Relaxed structures from a DFT study of As on In's site near the interface of Al2O3 on In-terminated InAs(001)

They can include metastable forms and reference structures, such as a clean host or a free molecule. Learned potentials proposed many of the starting structures, and made any amorphous part.

A periodic cell (Al62As41H2In47O104), relaxed in r2SCAN:
256
Lattice="12.2171 0 0 0 12.2171 0 -0.1269 -0.2775 28.9809" pbc="T T T"
In 3.29 5.453 0.018
O 10.143 10.026 -0.001
In 2.695 0.185 0.333
In 6.319 8.752 0.509
In 11.946 9.03 0.475
In 6.165 2.982 0.598
In 8.948 6.135 0.555
In 9.227 11.841 0.627
As 1.392 4.191 1.441
As 4.452 7.322 1.641
As 1.463 10.571 1.771
As 10.738 1.327 1.907
As 4.411 1.499 1.876
As 7.428 10.595 2.01
As 7.551 4.566 2.117
As 10.647 7.409 2.066
In 0.075 5.788 3.241
In 3.017 8.972 3.203
In 2.879 3.046 3.343
In 9.164 2.926 3.372
In 9.097 9.044 3.421
In 0.033 12.05 3.444
In 5.909 12.155 3.441
In 5.912 6.039 3.482
As 1.511 7.432 4.785
As 1.476 1.448 4.92
As 7.572 1.411 4.882
As 10.71 4.413 4.895
As 7.545 7.528 4.928
As 4.454 10.493 4.864
As 4.412 4.488 4.981
As 10.674 10.541 4.954
In 6.026 2.931 6.41
In 9.114 5.957 6.369
In 12.17 8.876 6.395
In 6.054 9.052 6.437
In 2.978 12.092 6.382
In 9.087 12.077 6.425
In 12.142 2.893 6.483
In 2.897 6.012 6.525
As 4.537 1.361 7.937
As 7.541 4.482 7.924
As 1.484 10.505 7.939
As 10.604 1.364 7.98
As 1.4 4.436 8.021
As 10.632 7.407 7.968
As 4.503 7.561 8.035
As 7.561 10.582 7.983
As 3.782 9.864 8.686
In 3.003 2.901 9.438
In 9.105 8.999 9.43
In 9.071 2.953 9.462
In 12.117 12.026 9.505
In 6.087 -0.074 9.556
In 6.038 5.934 9.577
In 12.163 5.97 9.64
As 1.719 7.632 10.591
As 1.419 1.395 10.967
As 4.495 4.364 11.036
As 7.619 7.461 11.019
As 10.63 10.478 10.996
As 4.459 10.561 10.986
As 7.591 1.478 11.071
As 10.571 4.383 11.093
In 0.133 8.855 12.235
In 2.834 6.008 12.299
In 5.996 8.919 12.499
In 9.115 12.061 12.481
In 2.894 -0.068 12.562
In 12.088 2.803 12.592
In 9.117 5.969 12.647
In 6.002 2.906 12.667
As 4.336 7.446 13.898
As 10.856 7.519 13.878
As 1.377 10.5 13.938
As 7.444 10.638 13.901
As 1.431 4.438 13.957
As 10.649 1.198 14.197
As 4.437 1.356 14.204
As 7.458 4.524 14.213
In 9.201 9.152 15.133
In 8.772 2.577 15.376
In 3.166 3.282 15.51
In -0.011 5.943 15.521
In 2.931 9.123 15.504
In 5.713 5.995 15.636
H 8.252 7.7 15.619
In 12.017 11.637 15.702
In 5.878 11.866 15.717
O 7.192 1.315 16.003
O 4.723 10.08 16.119
O 10.983 9.889 16.256
O 4 4.993 16.511
O 10.871 5.119 16.75
O 6.384 7.552 16.9
O 1.38 6.7 16.986
O 3.771 7.686 17.137
O 1.166 0.062 17.215
Al 5.154 8.757 17.213
O 8.281 9.815 17.249
O 2.379 2.604 17.331
O 8.915 2.66 17.424
O 1.736 9.62 17.47
Al 3.023 6.088 17.577
O 9.726 7.727 17.598
Al 7.941 8.075 17.58
Al 9.779 5.949 17.745
Al 7.248 1.353 17.774
O 11.449 1.794 17.796
O 8.133 5.334 17.822
Al 10.731 9.187 17.848
O 5.998 0.071 17.94
Al 0.917 1.675 17.921
Al 1.324 8.065 18.123
O 8.649 0.458 18.448
Al 1.842 11.137 18.379
Al 8.656 10.95 18.522
Al 8.197 3.777 18.573
O 5.685 9.621 18.609
Al 9.971 1.752 18.71
O 6.707 2.784 18.738
O 10.418 10.658 18.795
O 11.991 8.452 18.909
O 3.408 11.479 18.92
Al 2.929 3.128 18.953
O 2.602 4.868 18.951
Al 5.084 11.236 18.996
O 2.415 7.354 19.311
O 7.545 7.714 19.305
O 5.508 5.129 19.439
O 10.013 5.887 19.487
O 1.587 2.12 19.588
O 9.195 3.045 19.862
Al 6.371 6.509 19.901
O 0.77 11.525 19.873
O 8.028 10.221 19.952
O 4.218 2.64 20.089
Al 5.784 3.542 20.054
Al 11.177 11.512 20.148
Al 6.558 9.162 20.195
O 10.602 0.938 20.307
O 0.227 6.18 20.338
Al 1.94 5.699 20.42
O 5.26 7.824 20.362
O 11.541 3.392 20.482
Al 11.129 5.039 20.532
Al 3.551 7.917 20.542
Al 11.635 7.825 20.565
O 5.537 10.792 20.767
Al 9.07 6.612 20.852
Al 0.833 2.797 21.03
O 9.889 8.163 20.96
O 7.462 6.082 21.249
O 2.972 9.426 21.235
Al 1.529 -0.057 21.405
Al 10.088 2.401 21.365
Al 8.92 9.74 21.429
O 3.09 6.514 21.502
O 10.601 10.538 21.523
O 3.285 0.091 21.62
Al 4.216 1.65 21.645
O 6.688 3.59 21.58
O 1.716 4.229 21.568
O 5.916 1.094 21.663
O 10.118 5.523 21.878
O 7.348 8.815 21.936
Al 4.08 10.659 21.932
O 0.3 8.283 21.963
O 0.825 1.405 22.101
Al 6.592 11.745 22.243
O 8.764 1.685 22.347
O 8.272 11.176 22.344
Al 1.658 9.341 22.51
O 0.843 10.939 22.462
Al 7.068 2.183 22.609
Al 7.084 5.155 22.72
O 3.822 2.711 22.938
O 10.98 2.983 22.934
O 5.278 5.177 22.998
Al 4.033 6.42 22.963
Al 11.419 10.772 23.095
O 4.823 7.932 23.169
O 5.359 10.943 23.177
Al 1.509 4.581 23.35
Al 8.978 0.21 23.445
O 0.137 5.617 23.409
Al 6.536 8.167 23.389
O 10.852 0.225 23.502
O 8.461 4.345 23.52
Al 12.072 1.705 23.647
Al 10.451 4.96 23.589
O 3.015 10.404 23.602
O 7.155 0.588 23.792
Al 0.022 7.434 23.794
O 1.795 8.232 23.84
Al 4.787 3.742 23.918
O 2.847 5.578 24.041
O 7.233 6.63 23.973
O 6.338 2.859 24.187
O 11.497 9.379 24.174
O 1.078 3.144 24.272
O 10.477 6.736 24.292
Al 4.263 11.323 24.454
O 8.942 11.351 24.948
O 6.58 9.092 24.972
O 4.49 0.699 25.065
Al 8.346 3.636 25.125
Al 2.682 9.179 25.065
O 0.641 0.903 25.234
Al 6.493 1.293 25.336
O 10.08 4.147 25.338
Al 7.498 10.48 25.536
O 4.508 4.525 25.552
Al 3.414 5.956 25.723
O 0.377 7.524 25.685
Al 7.331 6.412 25.765
O 3.576 7.758 25.78
O 4.222 10.164 25.788
O 8.181 2.017 25.901
Al 1.32 2.466 25.876
Al 11.998 9.277 25.896
Al 10.463 6.907 26.023
O 1.449 10.151 26.006
O 7.267 4.634 26.161
Al 5.213 8.445 26.179
O 6.459 11.747 26.227
O 11.4 10.925 26.415
Al 0.697 11.783 26.411
O 5.851 6.871 26.545
O 8.759 7.12 26.489
Al 9.719 11.188 26.545
Al 4.107 1.402 26.642
O 5.653 2.255 26.723
O 2.769 2.393 26.748
Al 5.676 4.055 26.774
Al 10.908 4.039 26.87
O 10.749 8.443 26.944
O 8.443 9.976 26.93
O 0.184 3.127 27.021
O 2.3 5.648 27.057
O 11.41 5.72 27.067
Al 5.123 10.987 27.122
Al 0.769 6.601 27.164
Al 8.734 1.795 27.607
O 9.532 0.228 27.703
O 5.524 9.406 27.73
O 4.059 -0.018 27.757
Al 9.111 8.578 27.76
O 10.063 2.91 27.945
O 0.97 0.357 27.996
H 9.112 5.049 28.068
O 5.03 4.27 28.405
O 0.98 7.583 28.542
In 11.946 2.04 28.81
O 7.559 1.577 28.85
O 8.028 7.741 28.933

A periodic cell (Al62As41H2In47O104, charge +2), relaxed in r2SCAN:
256
Lattice="12.2171 0 0 0 12.2171 0 -0.1269 -0.2775 28.9809" pbc="T T T"
In 3.282 5.447 0.006
O 10.143 10.05 0.031
In 2.704 0.216 0.327
In 6.311 8.748 0.509
In 11.94 9.035 0.476
In 6.173 3.019 0.598
In 8.948 6.145 0.567
In 9.22 11.864 0.639
As 1.388 4.179 1.451
As 4.437 7.326 1.637
As 1.46 10.593 1.754
As 10.737 1.365 1.9
As 4.418 1.527 1.878
As 7.418 10.605 2.016
As 7.542 4.595 2.145
As 10.628 7.434 2.093
In 0.07 5.797 3.211
In 2.998 8.979 3.172
In 5.916 -0.032 3.428
In 2.86 3.023 3.366
In 9.161 2.951 3.371
In 9.059 9.055 3.447
In 0.03 12.072 3.424
In 5.888 6.062 3.485
As 1.501 7.449 4.772
As 4.438 10.517 4.84
As 7.571 1.435 4.888
As 10.709 4.444 4.893
As 1.475 1.406 4.979
As 4.402 4.498 4.987
As 7.476 7.561 4.981
As 10.666 10.575 4.953
In 9.09 5.975 6.347
In 6.031 2.96 6.405
In 12.163 8.899 6.355
In 3.035 12.065 6.425
In 9.089 12.115 6.422
In 12.131 2.916 6.47
In 2.893 6.039 6.493
In 6.012 9.16 6.458
As 4.513 1.409 7.941
As 7.538 4.516 7.924
As 10.587 7.483 7.934
As 10.602 1.403 7.981
As 1.421 4.462 8.007
As 1.516 10.453 7.99
As 7.566 10.613 7.994
As 4.464 7.621 8.059
In 6.015 -0.09 9.49
In 2.975 2.92 9.471
In 9.05 2.975 9.474
In 12.068 5.958 9.489
In 9.076 9.02 9.472
As 3.002 9.073 9.465
In 12.131 12.079 9.496
In 6.063 5.984 9.581
As 1.532 7.634 10.852
As 1.422 1.411 10.994
As 7.5 1.489 11.032
As 4.52 4.391 11.009
As 4.398 10.528 10.98
As 10.577 10.588 10.968
As 10.566 4.437 11.102
As 7.611 7.499 11.065
In 3.003 5.989 12.425
In 0.069 9.218 12.415
In 9.07 -0.052 12.475
In 2.867 -0.048 12.629
In 12.084 2.843 12.597
In 6.006 8.967 12.557
In 6.002 2.941 12.69
In 9.131 6.031 12.701
As 10.945 7.563 13.851
As 7.45 10.72 13.908
As 1.478 4.431 13.961
As 4.379 7.504 13.994
As 1.319 10.715 14.144
As 10.598 1.28 14.184
As 4.448 1.39 14.229
As 7.451 4.564 14.22
In 9.2 9.174 15.116
H 8.214 7.701 15.24
In 8.756 2.651 15.428
In 0.039 5.955 15.498
In 2.899 9.168 15.548
In 3.17 3.272 15.607
In 5.876 11.893 15.735
In 5.75 5.981 15.752
In 11.836 11.892 15.984
O 7.194 1.373 16.091
O 4.719 10.098 16.148
O 10.954 9.967 16.251
O 4.022 4.974 16.568
O 10.76 5.193 16.567
O 6.492 7.626 16.847
O 1.399 6.648 16.994
O 3.862 7.622 17.143
O 1.356 0.017 17.202
Al 5.185 8.75 17.197
O 8.278 9.878 17.243
O 2.338 2.606 17.404
O 9.148 2.766 17.438
O 9.641 7.756 17.511
O 1.729 9.53 17.45
Al 9.674 5.958 17.622
O 11.482 1.363 17.66
O 8.05 5.282 17.746
Al 3.047 6.074 17.66
Al 7.904 8.2 17.713
Al 7.18 1.305 17.847
Al 10.707 9.19 17.814
O 5.969 0.032 17.978
Al 0.973 1.561 17.999
Al 1.276 7.998 18.132
Al 1.888 11.037 18.361
O 8.649 0.494 18.451
Al 8.665 10.981 18.543
Al 8.253 3.764 18.575
O 5.782 9.564 18.605
Al 10.047 1.739 18.66
O 6.759 2.778 18.749
O 10.418 10.655 18.782
O 11.942 8.429 18.888
O 2.592 4.829 19.009
Al 5.113 11.146 19.027
O 3.436 11.295 18.972
Al 2.856 3.083 19.064
O 2.432 7.32 19.268
O 5.493 5.107 19.441
O 9.935 5.848 19.37
O 7.573 7.662 19.376
O 1.576 1.977 19.669
O 0.795 11.441 19.821
O 9.205 2.989 19.894
O 11.708 3.468 19.906
Al 6.344 6.476 19.938
O 8.052 10.185 19.951
O 4.229 2.603 20.103
Al 5.785 3.521 20.055
Al 11.225 11.457 20.129
O 10.652 0.9 20.254
O 0.189 6.203 20.298
Al 6.566 9.134 20.257
Al 11.111 4.993 20.36
O 5.251 7.801 20.37
Al 1.865 5.619 20.455
Al 3.532 7.863 20.532
Al 11.624 7.818 20.579
Al 9.044 6.6 20.757
O 5.572 10.717 20.787
O 9.88 8.141 20.942
Al 0.574 2.74 21.077
O 2.982 9.368 21.247
Al 1.62 -0.112 21.318
Al 9.997 2.241 21.308
O 7.459 6.064 21.261
Al 8.938 9.722 21.442
O 3.036 6.474 21.498
O 10.622 10.514 21.511
O 3.369 0.008 21.596
O 5.949 1.049 21.644
Al 4.227 1.599 21.647
O 6.699 3.565 21.581
O 1.573 4.186 21.588
O 10.152 5.51 21.773
O 0.292 8.269 21.981
O 7.353 8.813 21.971
Al 4.109 10.58 21.95
O 1.012 1.308 22.093
O 8.304 11.186 22.338
Al 6.606 11.709 22.267
O 11.313 2.771 22.389
O 0.876 10.909 22.401
O 8.787 1.709 22.461
Al 1.676 9.316 22.516
Al 7.048 2.151 22.609
Al 7.059 5.158 22.724
O 3.886 2.648 22.96
O 5.249 5.166 22.967
Al 3.986 6.396 22.96
Al 11.465 10.765 23.07
O 4.8 7.907 23.153
O 5.382 10.891 23.197
Al 1.393 4.577 23.345
Al 6.509 8.161 23.415
Al 8.988 0.183 23.493
O 10.88 0.209 23.495
Al -0.012 1.587 23.549
O 8.508 4.449 23.49
O 0.039 5.648 23.471
Al 10.334 5.226 23.568
O 3.027 10.373 23.61
O 7.143 0.563 23.8
Al 0.014 7.493 23.798
Al 4.806 3.733 23.913
O 1.794 8.216 23.862
O 2.782 5.539 24.031
O 7.189 6.623 24.007
O 6.41 2.9 24.178
O 0.98 3.111 24.239
O 11.537 9.403 24.183
O 10.398 6.894 24.282
Al 4.271 11.31 24.455
O 6.573 9.08 25.003
O 8.947 11.335 24.973
O 4.525 0.686 25.061
Al 8.342 3.637 25.063
Al 2.701 9.164 25.077
O 0.733 0.839 25.189
O 10.125 4.121 25.203
Al 6.509 1.282 25.347
O 4.534 4.561 25.531
Al 7.497 10.468 25.57
Al 3.366 5.928 25.701
O 0.328 7.523 25.697
Al 1.322 2.434 25.831
Al 7.343 6.427 25.8
O 3.599 7.726 25.777
O 4.219 10.16 25.802
O 8.203 2.016 25.868
Al 12.008 9.298 25.916
Al 10.478 6.967 26.034
O 1.465 10.124 26.036
O 7.3 4.638 26.149
Al 5.221 8.43 26.223
O 6.472 11.748 26.253
O 11.416 10.947 26.427
Al 0.733 11.771 26.414
O 8.777 7.136 26.52
Al 4.117 1.423 26.616
O 5.9 6.889 26.642
Al 9.731 11.189 26.573
O 5.664 2.278 26.694
O 2.791 2.434 26.673
Al 10.929 4.019 26.759
Al 5.695 4.082 26.763
O 0.192 3.102 26.975
O 11.381 5.704 27.021
O 10.758 8.48 26.986
O 8.446 9.986 26.964
O 2.272 5.634 27.051
Al 5.115 11.002 27.129
Al 0.741 6.579 27.168
Al 8.735 1.815 27.582
O 4.055 0.014 27.749
O 9.533 0.246 27.715
Al 9.112 8.592 27.796
O 5.506 9.425 27.757
O 10.065 2.938 27.869
O 0.987 0.382 27.984
H 9.077 5.027 28.101
O 5.029 4.278 28.393
O 0.942 7.527 28.572
O 7.567 1.628 28.838
In 11.921 2.052 28.767
O 8.037 7.761 28.974

A periodic cell (Al62As41H2In47O104), relaxed in r2SCAN:
256
Lattice="12.2171 0 0 0 12.2171 0 -0.1269 -0.2775 28.9809" pbc="T T T"
In 3.28 5.427 0.015
O 10.126 10.024 0
In 2.685 0.162 0.323
In 8.941 6.121 0.535
In 6.294 8.726 0.49
In 11.927 9.023 0.483
In 6.154 2.965 0.6
In 9.202 11.838 0.627
As 1.377 4.168 1.433
As 4.434 7.299 1.636
As 1.445 10.56 1.774
As 10.725 1.32 1.9
As 4.403 1.458 1.859
As 7.378 10.586 1.977
As 7.548 4.556 2.104
As 10.622 7.394 2.06
In 0.065 5.779 3.222
In 2.989 8.942 3.196
In 2.846 2.976 3.32
In 9.147 2.908 3.364
In 9.022 9.018 3.382
In 0.005 12.037 3.442
In 5.876 12.118 3.45
In 5.899 6.014 3.474
As 1.49 7.414 4.786
As 1.475 1.389 4.941
As 7.545 1.386 4.865
As 4.405 4.406 4.917
As 10.704 4.402 4.873
As 7.492 7.525 4.942
As 4.42 10.455 4.882
As 10.585 10.532 4.884
In 9.088 5.938 6.331
In 12.12 8.933 6.315
In 6.002 2.889 6.402
In 2.942 5.956 6.445
In 2.947 12.007 6.437
In 9.042 12.051 6.411
In 12.123 2.865 6.452
In 5.98 9.017 6.486
As 4.508 1.322 7.942
As 10.558 1.369 7.943
As 7.562 4.43 7.887
As 10.593 7.449 7.902
As 1.36 10.481 7.908
As 1.431 4.405 7.965
As 4.508 7.408 8.006
As 7.518 10.558 7.991
In 2.979 2.866 9.448
In 9.073 8.983 9.442
As 3.06 9.083 9.373
In 12.093 12.048 9.418
In 9.071 2.939 9.452
In 6.08 5.897 9.501
In 12.108 5.934 9.451
In 6.018 12.082 9.567
As 1.593 7.558 10.76
As 1.413 1.355 10.964
As 7.563 1.46 11.042
As 4.542 4.335 10.987
As 7.582 7.462 11.019
As 10.596 10.538 10.951
As 10.598 4.404 11.058
As 4.463 10.577 11.104
In 0.087 9.065 12.309
In 3.025 5.978 12.356
In 9.112 -0.111 12.486
In 6.053 9.012 12.535
In 2.973 -0.016 12.584
In 12.126 2.825 12.565
In 9.131 5.995 12.607
In 6.032 2.905 12.668
As 10.905 7.516 13.837
As 1.477 4.467 13.933
As 4.405 7.504 13.931
As 1.431 10.588 13.989
As 7.525 10.66 13.963
As 10.675 1.238 14.185
As 4.462 1.41 14.242
As 7.492 4.544 14.195
In 9.267 9.139 15.132
In 8.798 2.603 15.378
In 3.198 3.325 15.532
In 0.035 5.965 15.506
In 2.942 9.14 15.54
H 8.302 7.696 15.6
In 5.758 6.002 15.653
In 12.014 11.681 15.732
In 5.899 11.894 15.716
O 7.218 1.343 16.005
O 4.749 10.1 16.119
O 11.028 9.895 16.263
O 4.03 5.031 16.533
O 10.913 5.129 16.725
O 6.428 7.575 16.897
O 1.409 6.733 16.979
O 1.194 0.08 17.227
O 3.81 7.715 17.152
Al 5.195 8.78 17.209
O 2.383 2.634 17.336
O 8.355 9.802 17.276
O 8.945 2.677 17.427
O 1.757 9.636 17.483
Al 3.049 6.125 17.599
O 9.762 7.717 17.593
Al 7.98 8.071 17.597
Al 9.811 5.942 17.724
Al 7.267 1.371 17.774
O 11.463 1.785 17.795
O 8.158 5.339 17.784
O 6.016 0.092 17.938
Al 0.933 1.692 17.928
Al 10.728 9.206 17.852
Al 1.325 8.085 18.13
Al 1.863 11.153 18.391
O 8.662 0.472 18.451
Al 8.68 10.965 18.535
Al 8.217 3.794 18.569
O 5.737 9.643 18.601
Al 9.986 1.762 18.716
O 6.725 2.805 18.731
O 10.443 10.683 18.801
O 11.996 8.472 18.914
O 3.435 11.483 18.923
Al 2.938 3.149 18.959
O 2.613 4.887 18.957
Al 5.111 11.249 18.993
O 2.427 7.365 19.304
O 7.577 7.706 19.321
O 5.521 5.143 19.432
O 10.011 5.873 19.473
O 1.599 2.137 19.593
O 9.202 3.052 19.866
Al 6.374 6.522 19.91
O 0.79 11.54 19.883
Al 5.797 3.555 20.049
O 8.047 10.231 19.959
O 4.232 2.653 20.083
Al 6.576 9.178 20.2
Al 11.197 11.526 20.159
O 10.616 0.951 20.314
O 0.228 6.195 20.334
O 5.269 7.846 20.345
Al 1.941 5.711 20.424
O 11.549 3.405 20.478
Al 11.131 5.051 20.535
Al 3.559 7.93 20.54
Al 11.643 7.841 20.567
Al 9.064 6.627 20.825
O 5.551 10.798 20.765
Al 0.837 2.809 21.034
O 9.898 8.171 20.951
O 2.977 9.437 21.23
O 7.463 6.09 21.254
Al 1.54 -0.044 21.418
Al 10.093 2.411 21.368
Al 8.934 9.748 21.436
O 3.098 6.527 21.498
O 10.613 10.547 21.528
O 3.296 0.101 21.62
Al 4.227 1.66 21.64
O 6.694 3.599 21.577
O 1.718 4.242 21.571
O 5.926 1.1 21.658
O 10.114 5.541 21.871
O 7.359 8.821 21.936
Al 4.09 10.667 21.925
O 0.309 8.298 21.962
O 0.832 1.417 22.105
Al 6.601 11.754 22.246
O 8.769 1.692 22.35
O 8.28 11.182 22.349
Al 1.667 9.354 22.513
O 0.849 10.952 22.47
Al 7.074 2.192 22.607
Al 7.087 5.162 22.723
O 3.826 2.719 22.931
O 10.985 2.994 22.929
O 5.28 5.184 22.996
Al 4.034 6.427 22.964
Al 11.425 10.781 23.103
O 4.83 7.939 23.153
O 5.365 10.948 23.174
Al 1.506 4.593 23.353
O 0.135 5.631 23.404
Al 6.542 8.171 23.386
Al 8.983 0.217 23.45
O 10.856 0.234 23.506
O 8.465 4.351 23.519
Al 12.075 1.716 23.649
Al 10.444 4.977 23.585
O 3.02 10.408 23.594
O 7.158 0.594 23.79
Al 0.023 7.446 23.795
O 1.798 8.239 23.84
Al 4.789 3.747 23.916
O 2.847 5.586 24.039
O 7.233 6.633 23.974
O 6.34 2.865 24.182
O 11.5 9.383 24.175
O 1.077 3.155 24.273
O 10.475 6.746 24.292
Al 4.265 11.328 24.448
O 6.58 9.095 24.967
O 8.943 11.355 24.95
O 4.488 0.706 25.054
Al 8.347 3.639 25.124
Al 2.683 9.185 25.066
O 0.644 0.91 25.231
Al 6.491 1.296 25.332
O 10.079 4.154 25.336
Al 7.497 10.484 25.533
O 4.507 4.528 25.55
Al 3.412 5.958 25.724
O 0.378 7.53 25.686
Al 7.329 6.413 25.766
O 3.578 7.759 25.773
O 4.221 10.166 25.779
O 8.18 2.019 25.898
Al 1.318 2.474 25.878
Al 11.998 9.281 25.9
Al 10.461 6.912 26.023
O 1.449 10.157 26.003
O 7.263 4.635 26.158
Al 5.214 8.446 26.171
O 6.454 11.748 26.219
O 11.399 10.929 26.412
Al 0.695 11.789 26.407
O 5.85 6.874 26.546
O 8.757 7.121 26.487
Al 9.718 11.185 26.549
Al 4.102 1.403 26.634
O 5.65 2.253 26.716
O 2.771 2.402 26.745
Al 5.673 4.051 26.774
Al 10.903 4.043 26.87
O 10.743 8.45 26.943
O 8.437 9.976 26.927
O 0.178 3.13 27.019
O 2.296 5.651 27.056
O 11.407 5.724 27.065
Al 5.12 10.988 27.117
Al 0.766 6.605 27.166
Al 8.73 1.793 27.605
O 4.047 -0.021 27.741
O 9.529 0.226 27.704
O 5.516 9.404 27.719
Al 9.101 8.577 27.761
O 10.057 2.91 27.941
O 0.966 0.359 27.991
H 9.099 5.044 28.042
O 5.025 4.258 28.404
O 0.969 7.586 28.544
O 7.551 1.567 28.843
In 11.938 2.038 28.808
O 8.016 7.733 28.928
